Relaxed point defects in BaSi2O5 (Pnma)

Each is one defect in a periodic cell, named by the atoms that it adds and removes. Nearby atoms may have rearranged, and its site needn't be the most stable one. Unless it was free, the lattice is the bulk crystal's, which may come from another functional.

One interstitial H atom (Ba8HO40Si16, net moment 1 μB), relaxed in r2SCAN with the lattice free:
65
Lattice="0.0061 7.7004 4.6436 0.0063 -7.7006 4.644 13.5453 0.0001 -13.9132" pbc="T T T"
Ba 12.959 -1.903 -10.267
H 11.893 1.931 -9.77
O 9.748 0.424 -8.552
O 12.376 -3.53 -8.17
O 12.375 7.391 -8.17
O 12.389 -0.27 -8.144
O 12.389 4.131 -8.143
Si 11.059 -4.201 -7.616
Si 11.067 0.381 -7.579
Si 11.067 3.479 -7.578
O 11.361 -5.77 -7.248
O 11.331 1.93 -7.104
O 10.587 -3.46 -6.235
O 10.58 -0.434 -6.243
O 10.58 4.294 -6.242
O 10.586 7.32 -6.236
O 7.944 0.281 -5.854
O 7.944 3.579 -5.853
Ba 12.966 -1.937 -5.623
Si 9.265 -3.496 -5.268
Si 9.256 -0.385 -5.283
Si 9.256 4.245 -5.282
O 8.96 -1.939 -4.854
O 8.96 5.799 -4.854
Si 4.298 0.373 -3.982
O 9.754 -4.264 -3.907
O 9.735 0.394 -3.924
O 9.735 3.467 -3.923
O 5.607 -3.557 -3.408
O 5.614 -0.287 -3.414
Ba 7.371 -5.771 -3.304
Ba 7.375 1.93 -3.308
Si 11.065 0.36 -2.973
Si 2.495 -0.369 -1.657
Ba 6.19 -1.915 -1.308
Ba 6.19 5.775 -1.308
O 7.956 0.318 -1.193
O 7.956 3.542 -1.193
O 3.818 -3.437 -0.696
O 3.817 -0.412 -0.691
O 3.817 4.272 -0.691
Si 9.271 -0.345 -0.625
O 4.598 -5.77 0.239
O 4.593 1.93 0.23
Si 4.304 -4.214 0.662
Si 4.299 0.375 0.662
Si 4.299 3.485 0.662
Ba 0.599 1.93 1.015
O 5.62 -3.553 1.229
O 5.613 -0.284 1.236
O 2.985 -7.287 1.632
O 2.986 -4.254 1.632
O 2.977 0.421 1.628
O 2.977 3.439 1.628
O 2.207 -1.917 2.558
O 2.206 5.777 2.558
Si 2.502 -3.471 2.987
Si 2.5 -0.361 2.985
Si 2.5 4.221 2.985
O 1.187 -7.409 3.559
O 1.188 -4.132 3.559
O 1.184 0.296 3.558
O 1.184 3.563 3.558
O 3.824 -0.403 3.948
Ba 0.627 1.93 5.689
